Relaxed structures: Fm-3m Rb2TeCl6(111) on P-3m1 Tm2O2S(0001)

1 cell of Rb2TeCl6(111) on 4 of Tm2O2S(0001), with [01-1] along [11-20]; the film is strained by +3.3% and +3.3% in the plane and −2.1% along its normal. The learned potential PET-MAD placed the film on the substrate, for up to three pairs of terminations. DFT then relaxed up to 6 Å on each side of the interface, with the rest of the substrate held and the rest of the film rigid, and the same atoms of each slab alone.

The interface (24 Cl, 24 O, 8 Rb, 12 S, 4 Te and 24 Tm atoms), relaxed in r2SCAN+rVV10:
96
Lattice="7.4109 0 0 -3.7054 6.418 0 0 0 56" pbc="T T F"
O -0.001 2.14 7.564
O 3.705 2.14 7.564
O -1.853 5.349 7.564
O 1.852 5.349 7.564
Tm 1.851 1.07 8.185
Tm 5.557 1.07 8.185
Tm -0.002 4.279 8.185
Tm 3.704 4.279 8.185
S -0.001 0.001 10.084
S 3.704 0.001 10.084
S -1.854 3.21 10.084
S 1.852 3.21 10.084
Tm -0.002 2.139 11.973
Tm 3.703 2.139 11.973
Tm -1.855 5.348 11.973
Tm 1.85 5.348 11.973
O 1.853 1.07 12.593
O 5.558 1.07 12.593
O 0 4.279 12.593
O 3.705 4.279 12.593
O 0 2.139 14.267
O 3.705 2.139 14.267
O -1.853 5.348 14.267
O 1.853 5.348 14.267
Tm 1.853 1.07 14.832
Tm 5.558 1.07 14.832
Tm 0 4.279 14.832
Tm 3.705 4.279 14.832
S 0 0 16.667
S 3.705 0 16.667
S -1.853 3.209 16.667
S 1.853 3.209 16.667
Tm 0 2.139 18.503
Tm 3.705 2.139 18.503
Tm -1.853 5.348 18.503
Tm 1.853 5.348 18.503
O 1.853 1.07 19.067
O 5.558 1.07 19.067
O 0 4.279 19.067
O 3.705 4.279 19.067
O 0.006 2.143 20.739
O 3.699 2.143 20.739
O -1.853 5.348 20.747
O 1.853 5.341 20.739
Tm 1.853 1.073 21.308
Tm 5.558 1.07 21.296
Tm 0.003 4.277 21.308
Tm 3.702 4.277 21.308
S 3.734 0.016 23.136
S 7.382 0.017 23.136
S 5.558 3.176 23.136
S 1.853 3.209 23.193
Tm -1.853 5.348 24.807
Tm -0.004 2.135 25.056
Tm 3.71 2.139 25.057
Tm 1.851 5.353 25.057
O 1.856 1.003 25.582
O 5.558 1.07 25.568
O -0.06 4.308 25.582
O 3.761 4.316 25.582
Cl 0.076 2.123 28.112
Cl 3.681 2.214 28.112
Cl 1.8 5.29 28.11
Rb -1.856 5.347 28.279
Te 5.557 1.069 29.431
Cl 3.752 0.09 30.947
Cl -1.797 3.12 30.949
Rb 1.851 3.209 30.932
Cl 3.6 6.411 30.947
Cl 1.787 1.089 33.804
Rb 5.554 1.067 33.821
Cl 3.711 4.21 33.803
Cl 0.052 4.324 33.813
Te 1.853 3.204 35.236
Rb -1.856 5.345 36.65
Cl 3.653 2.093 36.667
Cl -0.013 2.202 36.661
Cl 1.91 5.317 36.667
Cl 0.052 0.045 39.544
Cl 5.492 3.228 39.535
Cl 0.005 6.35 39.534
Rb 1.849 3.206 39.552
Te -1.853 5.343 40.966
Cl 1.91 1.039 42.398
Rb 5.555 1.067 42.381
Cl -0.053 4.233 42.398
Cl 3.692 4.341 42.392
Cl -0.028 2.025 45.279
Cl 3.813 2.182 45.278
Rb -1.858 5.343 45.278
Cl 1.758 5.418 45.273
Te 5.553 1.066 46.803
Rb 1.848 3.206 47.82
Cl 3.643 0.095 48.177
Cl -1.75 3.212 48.17
Cl 3.651 6.326 48.18

The strained slab of Fm-3m Rb2TeCl6(111) alone (24 Cl, 8 Rb and 4 Te atoms), relaxed in r2SCAN+rVV10:
36
Lattice="7.4109 0 0 -3.7054 6.418 0 0 0 33.6" pbc="T T F"
Cl 0.121 1.923 6.734
Cl 3.826 2.341 6.737
Cl 1.6 5.341 6.72
Rb -1.856 5.338 7.086
Te 5.557 1.057 8.094
Cl 3.669 0.208 9.617
Cl -1.645 3.109 9.624
Rb 1.847 3.203 9.622
Cl 3.526 6.259 9.616
Cl 1.781 1.085 12.503
Rb 5.549 1.063 12.52
Cl 3.705 4.207 12.502
Cl 0.047 4.32 12.512
Te 1.847 3.2 13.935
Rb -1.862 5.341 15.349
Cl 3.647 2.089 15.367
Cl -0.019 2.198 15.36
Cl 1.904 5.314 15.367
Cl 0.047 0.042 18.243
Cl 5.487 3.224 18.234
Cl 0 6.346 18.233
Rb 1.843 3.202 18.251
Te -1.858 5.339 19.666
Cl 1.904 1.035 21.098
Rb 5.549 1.063 21.08
Cl -0.058 4.229 21.098
Cl 3.687 4.337 21.091
Cl -0.034 2.021 23.979
Cl 3.808 2.178 23.978
Rb -1.864 5.339 23.978
Cl 1.752 5.414 23.973
Te 5.547 1.062 25.502
Rb 1.843 3.202 26.52
Cl 3.638 0.091 26.877
Cl -1.756 3.208 26.869
Cl 3.646 6.322 26.88
